Relaxed structures from a DFT study of the In vacancy at the perfect screw dislocation in InP (F-43m)

They can include metastable forms and reference structures, such as a clean host or a free molecule. Learned potentials proposed many of the starting structures, and made any amorphous part.

The defect in the dipole's cell (In287P288, charge -2, net moment 1 μB), relaxed in r2SCAN:
575
Lattice="22.1075 -20.4519 2.0873 21.4886 20.4519 -2.0897 0 0 16.707" pbc="T T T"
In 31.321 10.638 -1.028
P 14.398 9.722 -0.791
P 28.897 9.844 -0.805
In 14.393 7.169 -0.698
P 26.496 6.431 -0.613
P 21.651 9.804 -0.571
In 16.804 10.597 -0.635
In 24.064 10.673 -0.619
P 16.799 13.151 -0.605
In 26.463 14.104 -0.646
P 19.256 6.375 -0.538
In 21.667 7.244 -0.521
P 24.051 13.234 -0.547
In 19.202 14.026 -0.514
In 19.291 3.821 -0.375
P 19.179 16.578 -0.354
In 21.575 17.461 -0.332
In 17.112 0.405 -0.038
In 42.349 0.415 0.023
P 21.488 20.007 -0.032
In 6.018 0.498 0.105
P 29.397 -0.24 0.158
P 26.802 -3.766 0.421
In 14.703 -3.075 0.414
P 5.916 3.037 0.414
In 37.354 3.727 0.432
In 29.199 -2.752 0.526
P 34.962 2.822 0.586
P 12.35 -4.047 0.738
In 8.325 3.852 0.678
In 12.285 -6.567 0.817
P 8.329 6.418 0.784
P 31.622 -7.204 0.864
In 32.534 7.2 0.899
P 10.748 9.783 1.021
P 32.545 9.773 1.022
In 30.164 3.802 1.098
In 10.746 7.22 1.134
P 9.838 -7.25 1.179
In 34.009 -6.315 1.219
P 30.121 6.391 1.205
In 13.168 10.609 1.247
P 33.953 -3.729 1.29
In 27.697 10.691 1.315
P 13.234 2.89 1.384
P 15.619 6.336 1.425
P 27.696 13.259 1.407
P 11.154 -0.614 1.523
In 18.03 7.203 1.533
In 25.293 7.271 1.482
P 18.02 9.761 1.468
P 25.281 9.836 1.458
In 20.429 10.632 1.518
In 15.566 14.021 1.46
P 4.944 -3.786 1.637
In 36.385 -2.992 1.624
In 7.342 -2.878 1.559
P 27.739 3.003 1.61
In 15.634 3.778 1.59
P 22.879 6.403 1.574
P 20.416 13.189 1.572
In 22.822 14.062 1.561
P 20.501 2.965 1.745
In 22.908 3.842 1.732
P 22.789 16.616 1.737
P 36.166 -0.448 1.921
In 27.735 0.419 1.91
In 13.465 0.381 2.008
P 18.213 -0.467 2.119
P 25.345 -0.42 2.081
In 20.612 0.419 2.07
In 38.614 0.382 2.069
In 2.375 0.455 2.078
P 7.239 -0.356 2.169
P 20.796 -17.487 2.4
In 23.195 -16.601 2.409
P 23.109 -3.837 2.397
In 18.289 -3.017 2.388
In 25.519 -2.953 2.445
P 15.887 -3.896 2.528
P 38.621 2.923 2.487
In 4.712 3.878 2.52
P 23.177 -14.046 2.562
In 18.311 -13.271 2.602
In 25.583 -13.173 2.643
In 20.729 -9.828 2.613
P 20.727 -7.269 2.56
In 23.136 -6.389 2.569
P 15.906 -14.149 2.703
P 18.322 -10.706 2.665
P 25.587 -10.614 2.672
P 28.004 -7.176 2.727
In 15.892 -6.454 2.665
P 30.454 -3.752 2.716
In 11.039 -3.022 2.698
In 27.995 -9.73 2.815
P 9.554 3.125 2.839
In 33.766 3.715 2.777
In 13.477 -9.871 2.88
P 13.487 -7.311 2.919
In 30.426 -6.308 2.917
P 33.763 6.303 2.933
In 9.486 0.589 3.088
In 31.327 10.652 3.144
P 35.271 -7.289 3.285
In 8.627 -6.337 3.312
In 31.148 0.512 3.321
P 31.318 3.048 3.26
P 11.985 6.348 3.275
In 28.927 7.236 3.325
In 11.991 3.777 3.396
P 14.38 9.765 3.381
P 28.912 9.813 3.369
P 8.663 -3.76 3.512
In 32.813 -2.959 3.495
In 14.395 7.203 3.478
In 16.795 10.613 3.537
In 26.458 14.094 3.524
P 19.246 6.356 3.639
P 26.503 6.426 3.564
P 21.646 9.793 3.605
In 24.057 10.663 3.558
P 16.783 13.171 3.562
P 24.048 13.224 3.628
P 37.659 -3.877 3.678
P 16.859 2.918 3.727
In 26.539 3.861 3.682
In 21.657 7.233 3.654
In 19.191 14.038 3.661
In 3.7 -2.952 3.771
In 40.057 -3.01 3.825
P 24.126 3.002 3.836
In 19.271 3.797 3.806
P 19.16 16.594 3.82
In 21.561 17.473 3.848
P 39.968 -0.46 4.085
P 28.905 -0.407 4.115
In 16.907 0.38 4.144
In 42.362 0.418 4.149
P 21.455 20.02 4.147
P 3.534 -0.416 4.155
P 21.819 -0.443 4.175
In 35.192 0.36 4.207
In 5.906 0.455 4.245
In 24.206 0.456 4.158
P 14.465 -0.489 4.254
P 24.42 -17.451 4.477
In 19.541 -16.659 4.507
P 19.501 -3.876 4.486
In 21.904 -2.99 4.465
In 19.518 -6.431 4.645
P 26.732 -3.799 4.596
In 14.636 -3.037 4.589
P 5.941 3.018 4.593
In 37.395 3.763 4.633
P 19.541 -14.098 4.674
P 26.799 -14.02 4.737
In 21.947 -13.218 4.656
P 21.949 -10.659 4.704
In 24.359 -9.783 4.747
P 17.113 -7.31 4.737
P 24.353 -7.227 4.679
In 29.144 -2.909 4.689
In 14.685 -13.307 4.825
In 17.108 -9.869 4.767
In 26.765 -6.348 4.781
P 32.902 -0.627 4.787
P 35 2.88 4.824
In 29.207 -13.165 4.926
P 14.704 -10.744 4.923
P 29.207 -10.613 4.921
P 12.195 -3.782 4.887
In 8.324 3.964 4.901
P 31.636 -7.248 5.047
In 12.229 -6.38 4.985
P 8.314 6.496 4.975
In 32.545 7.183 5.069
In 31.629 -9.8 5.158
P 10.751 9.789 5.205
P 32.543 9.759 5.188
In 10.754 7.231 5.311
P 9.831 -7.226 5.359
In 34.082 -6.542 5.398
P 30.132 6.371 5.398
P 34.13 -4.029 5.459
In 30.138 3.788 5.471
In 13.173 10.597 5.466
In 27.689 10.68 5.473
P 13.218 2.827 5.596
P 15.61 6.315 5.595
P 18.015 9.757 5.635
P 25.275 9.825 5.633
P 27.679 13.242 5.582
In 7.364 -2.925 5.711
P 22.876 6.402 5.75
In 18.022 7.195 5.707
In 25.289 7.262 5.657
In 20.426 10.632 5.691
P 20.416 13.192 5.74
In 15.577 13.997 5.661
In 22.825 14.068 5.732
P 4.95 -3.802 5.807
In 36.478 -3.063 5.802
P 27.717 3.018 5.805
In 15.621 3.75 5.777
P 20.506 2.963 5.919
In 22.913 3.845 5.908
P 22.799 16.626 5.903
In 9.463 0.549 6.042
P 18.204 -0.48 6.218
P 36.54 -0.525 6.167
In 20.593 0.415 6.215
In 27.797 0.483 6.202
P 7.121 -0.417 6.298
P 25.394 -0.404 6.282
In 38.872 0.394 6.253
In 2.36 0.455 6.286
In 13.366 0.344 6.441
In 18.272 -3.026 6.548
P 20.791 -17.489 6.564
In 23.19 -16.608 6.576
P 23.112 -3.832 6.587
In 25.519 -2.942 6.646
P 23.176 -14.052 6.735
P 20.728 -7.264 6.745
P 15.873 -3.912 6.66
P 38.672 2.925 6.663
In 4.708 3.876 6.67
In 18.318 -13.257 6.78
In 25.583 -13.177 6.821
P 18.324 -10.696 6.85
P 25.58 -10.622 6.848
In 20.732 -9.822 6.794
In 15.886 -6.469 6.823
In 23.138 -6.386 6.752
P 15.913 -14.125 6.895
P 27.988 -7.208 6.899
P 30.415 -3.804 6.877
In 13.472 -9.879 7.015
In 27.994 -9.762 6.988
P 13.474 -7.316 7.014
P 9.542 2.985 6.969
In 33.727 3.751 7.019
In 30.407 -6.356 7.081
In 11.044 -3.131 7.129
P 32.981 -0.632 7.087
P 33.762 6.33 7.125
In 31.322 10.629 7.318
P 11.969 6.339 7.448
In 8.605 -6.36 7.5
In 32.854 -3.147 7.461
In 11.941 3.774 7.548
In 28.908 7.266 7.492
P 28.899 9.827 7.535
P 35.276 -7.305 7.552
P 11.157 -0.614 7.612
P 31.334 2.946 7.562
P 14.396 9.72 7.563
P 8.613 -3.798 7.724
P 26.498 6.421 7.742
In 14.393 7.166 7.655
In 16.803 10.593 7.718
In 24.061 10.671 7.732
P 16.8 13.148 7.749
In 26.46 14.104 7.7
P 19.255 6.374 7.815
In 21.667 7.243 7.833
P 21.649 9.803 7.781
P 24.049 13.233 7.805
In 19.202 14.026 7.84
P 37.669 -3.904 7.905
In 3.713 -2.936 7.938
P 16.894 2.932 7.909
In 26.53 3.861 7.911
In 40.061 -3.02 8.024
P 24.117 2.999 8.018
In 19.295 3.82 7.984
P 19.181 16.579 8.003
In 21.576 17.464 8.023
In 35.159 0.327 8.186
P 3.613 -0.397 8.332
P 28.932 -0.411 8.342
In 17.119 0.404 8.324
In 24.174 0.451 8.333
P 21.486 20.01 8.326
P 14.781 -0.533 8.409
P 39.995 -0.476 8.351
P 21.775 -0.436 8.352
In 42.372 0.419 8.367
In 6.015 0.497 8.458
In 21.884 -2.983 8.643
In 31.291 0.534 8.623
P 24.412 -17.447 8.653
In 19.575 -16.637 8.686
P 19.478 -3.866 8.66
P 19.555 -14.083 8.848
In 21.96 -13.21 8.83
In 19.505 -6.422 8.823
P 26.752 -3.801 8.776
In 14.704 -3.076 8.769
P 5.914 3.037 8.768
In 37.403 3.744 8.796
P 26.802 -14.019 8.915
P 21.956 -10.654 8.88
In 17.098 -9.856 8.947
In 24.365 -9.779 8.926
P 17.096 -7.294 8.917
P 24.36 -7.225 8.857
In 29.17 -2.919 8.888
In 14.685 -13.273 9.011
In 26.772 -6.351 8.959
P 35.012 2.828 8.979
In 8.323 3.85 9.032
In 29.204 -13.144 9.137
P 14.683 -10.702 9.101
P 29.211 -10.593 9.112
P 12.35 -4.049 9.091
P 8.327 6.415 9.139
P 31.632 -7.222 9.227
In 12.284 -6.57 9.169
In 31.639 -9.784 9.342
In 32.555 7.217 9.265
P 10.747 9.777 9.382
P 32.551 9.787 9.374
P 9.837 -7.257 9.529
In 10.745 7.215 9.49
In 34.038 -6.391 9.596
In 30.144 3.943 9.641
P 30.117 6.485 9.575
In 13.172 10.588 9.614
P 34.014 -3.815 9.686
P 13.234 2.889 9.738
In 27.695 10.696 9.652
P 15.618 6.337 9.779
In 25.294 7.269 9.84
P 18.019 9.761 9.822
P 25.281 9.834 9.807
P 27.695 13.263 9.751
In 15.576 14 9.827
In 7.34 -2.878 9.911
P 11.154 -0.614 9.875
In 15.634 3.779 9.943
P 22.881 6.401 9.928
In 18.029 7.203 9.887
In 20.428 10.633 9.872
P 20.415 13.19 9.926
In 22.821 14.063 9.914
P 4.941 -3.786 9.987
In 36.441 -3.039 9.987
P 27.755 3.014 9.991
P 20.511 2.965 10.104
In 22.919 3.842 10.101
P 22.787 16.618 10.093
P 36.305 -0.496 10.336
In 13.464 0.381 10.362
In 38.717 0.386 10.436
In 2.374 0.457 10.433
In 27.745 0.454 10.415
P 18.225 -0.462 10.484
P 7.235 -0.356 10.523
P 25.36 -0.411 10.459
In 20.628 0.422 10.453
P 20.803 -17.484 10.749
In 18.293 -3.013 10.748
In 23.2 -16.598 10.761
P 23.108 -3.832 10.754
In 25.517 -2.947 10.82
P 38.651 2.926 10.849
P 23.179 -14.042 10.915
P 20.729 -7.264 10.914
In 23.137 -6.383 10.926
P 15.89 -3.892 10.883
In 4.713 3.879 10.873
In 18.322 -13.262 10.956
In 25.585 -13.171 10.997
P 18.325 -10.699 11.019
P 25.588 -10.612 11.026
In 20.733 -9.822 10.967
In 15.895 -6.449 11.02
In 11.039 -3.021 11.05
P 15.916 -14.138 11.06
P 28.004 -7.175 11.082
P 30.465 -3.749 11.076
In 13.484 -9.861 11.236
In 27.996 -9.73 11.171
P 9.553 3.124 11.193
In 33.786 3.761 11.18
P 13.49 -7.303 11.273
In 30.427 -6.314 11.27
P 33.785 6.343 11.3
In 9.484 0.588 11.441
In 31.315 0.602 11.531
In 31.331 10.669 11.498
P 11.984 6.346 11.63
P 35.281 -7.314 11.673
In 8.627 -6.335 11.66
P 31.352 3.151 11.718
In 11.99 3.776 11.75
In 28.904 7.301 11.702
P 14.382 9.759 11.748
P 28.905 9.862 11.721
In 14.396 7.198 11.836
P 8.663 -3.758 11.862
In 32.862 -3.017 11.853
P 26.504 6.427 11.921
In 16.797 10.608 11.897
In 24.059 10.665 11.909
P 16.786 13.164 11.931
In 26.461 14.093 11.875
P 19.246 6.358 11.992
In 21.658 7.235 12.008
P 21.648 9.795 11.957
P 24.05 13.225 11.979
In 19.193 14.035 12.021
P 37.676 -3.902 12.056
In 3.699 -2.952 12.124
P 16.858 2.92 12.08
In 26.56 3.86 12.088
In 40.067 -3.016 12.19
P 24.144 3.001 12.201
In 19.271 3.8 12.159
P 19.16 16.59 12.188
In 21.559 17.472 12.208
P 39.986 -0.469 12.481
P 3.531 -0.416 12.512
P 21.873 -0.427 12.55
P 29.077 -0.322 12.499
In 16.906 0.383 12.5
In 42.373 0.418 12.52
P 21.455 20.018 12.518
P 14.464 -0.486 12.608
In 35.29 0.389 12.562
In 5.903 0.456 12.599
In 24.283 0.458 12.581
P 24.42 -17.449 12.831
P 19.515 -3.865 12.843
In 21.919 -2.976 12.83
In 19.564 -16.648 12.863
P 26.759 -3.767 12.949
In 14.639 -3.032 12.944
P 5.94 3.019 12.947
P 19.552 -14.088 13.027
In 21.957 -13.208 13.01
P 24.365 -7.211 13.032
In 19.528 -6.419 13.002
In 29.17 -2.852 13.049
P 33.009 -0.641 12.986
In 37.408 3.774 12.991
P 26.799 -14.018 13.092
P 21.957 -10.648 13.058
In 17.12 -9.855 13.123
In 24.366 -9.769 13.101
P 17.123 -7.297 13.092
In 26.776 -6.32 13.136
In 14.707 -13.283 13.186
P 12.196 -3.775 13.241
P 35.025 2.892 13.199
In 29.207 -13.163 13.281
P 14.717 -10.724 13.278
P 29.206 -10.611 13.277
In 12.232 -6.37 13.339
In 8.324 3.965 13.254
P 8.314 6.497 13.329
P 31.624 -7.24 13.407
In 32.55 7.225 13.435
In 31.625 -9.793 13.514
P 32.551 9.795 13.542
P 10.749 9.795 13.558
P 9.833 -7.211 13.71
In 10.753 7.235 13.664
In 34.068 -6.539 13.768
P 30.124 6.471 13.755
In 13.168 10.607 13.826
In 27.686 10.694 13.84
P 34.117 -4.032 13.856
P 13.216 2.828 13.949
In 30.182 3.915 13.926
P 27.678 13.254 13.939
P 15.611 6.314 13.951
In 25.289 7.269 14.014
P 18.019 9.755 13.993
P 25.275 9.832 13.986
In 20.429 10.63 14.046
In 15.569 14.006 14.02
In 7.364 -2.924 14.063
In 15.619 3.749 14.13
P 22.876 6.406 14.101
In 18.023 7.195 14.062
P 20.421 13.19 14.096
In 22.829 14.066 14.086
P 4.952 -3.802 14.158
In 36.465 -3.066 14.158
P 27.77 3.03 14.179
P 20.504 2.967 14.269
In 22.912 3.848 14.259
P 22.803 16.624 14.258
In 9.461 0.55 14.395
P 18.209 -0.476 14.568
P 36.511 -0.541 14.567
In 20.599 0.418 14.565
In 38.839 0.391 14.635
In 2.36 0.454 14.647
P 7.12 -0.416 14.65
P 25.585 -0.351 14.668
In 28.096 0.506 14.732
In 13.361 0.345 14.794
P 20.798 -17.487 14.925
In 23.195 -16.605 14.934
P 23.15 -3.806 14.941
In 18.278 -3.02 14.902
P 15.879 -3.904 15.013
In 25.561 -2.895 15.013
P 38.67 2.926 15.025
In 4.708 3.878 15.025
P 23.18 -14.048 15.09
In 18.331 -13.247 15.136
In 20.743 -9.808 15.149
P 20.746 -7.249 15.099
In 23.158 -6.363 15.108
In 25.585 -13.17 15.175
P 18.336 -10.684 15.205
P 25.582 -10.615 15.201
P 27.989 -7.196 15.249
In 15.894 -6.459 15.178
P 30.394 -3.768 15.229
P 32.628 -0.44 15.186
P 15.929 -14.113 15.25
In 27.994 -9.748 15.342
P 9.542 2.986 15.322
In 13.483 -9.86 15.371
P 13.481 -7.3 15.368
In 30.397 -6.31 15.434
In 33.613 3.776 15.371
In 11.044 -3.128 15.483
P 33.77 6.355 15.473
In 32.808 -2.936 15.749
P 31.336 2.742 15.797
P 11.969 6.341 15.8
P 35.267 -7.295 15.917
In 8.607 -6.355 15.856
In 11.941 3.776 15.901
In 28.909 7.285 15.875
P 11.153 -0.611 15.967
P 8.614 -3.794 16.078
In 26.526 3.865 16.241
P 37.648 -3.898 16.272
In 3.717 -2.939 16.293
P 16.891 2.933 16.261
In 40.041 -3.021 16.384
In 34.884 0.307 16.425
P 24.111 3.001 16.364
In 24.204 0.447 16.645
P 39.968 -0.479 16.727
P 3.619 -0.399 16.688
P 21.794 -0.431 16.689
P 14.777 -0.532 16.759
P 24.413 -17.447 17.01
In 19.571 -16.638 17.044
P 19.488 -3.861 17.012
In 21.895 -2.977 16.989
P 19.558 -14.083 17.205
In 21.961 -13.206 17.185
P 21.963 -10.648 17.235
P 24.377 -7.211 17.212
In 19.513 -6.417 17.175
P 26.803 -14.016 17.269
In 17.105 -9.849 17.301
In 24.371 -9.767 17.279
P 17.104 -7.287 17.27
In 26.79 -6.316 17.31
In 14.688 -13.263 17.363
In 29.205 -13.139 17.49
P 14.691 -10.692 17.454
P 29.213 -10.587 17.463
In 31.639 -9.766 17.691
